Relaxed structures from a DFT study of the gas-phase protolysis CoCp(CO)2 + HCl → CoCl(CO)2 + CpH

They can include metastable forms and fragments. Learned potentials proposed many of the starting structures.

A free molecule (2 C, 1 Cl, 1 Co and 2 O atoms, triplet), relaxed in ωB97X-D3(BJ):
6
pbc="F F F"
Co 0.261 0.163 -0.595
C -1.373 -0.731 -0.208
O -2.353 -1.265 -0.012
C 0.963 0.473 1.146
O 1.407 0.673 2.168
Cl 1.096 0.686 -2.5

The products' complex (7 C, 1 Cl, 1 Co, 6 H and 2 O atoms, singlet), relaxed in ωB97X-D3(BJ):
17
pbc="F F F"
Co 0.788 0.08 -0.095
C -0.74 -0.106 1.247
H -0.596 -0.217 2.324
C -1.387 -1.16 0.365
H -2.487 -1.221 0.488
C -0.963 -0.532 -0.952
H -1.024 -1.038 -1.917
C -0.921 0.882 -0.809
H -0.915 1.626 -1.607
C -0.78 1.152 0.587
H -0.648 2.138 1.036
C 2.043 0.792 1.029
O 2.798 1.162 1.789
C 1.775 0.28 -1.622
O 2.354 0.315 -2.596
Cl 1.653 -1.999 0.221
H -0.948 -2.154 0.513
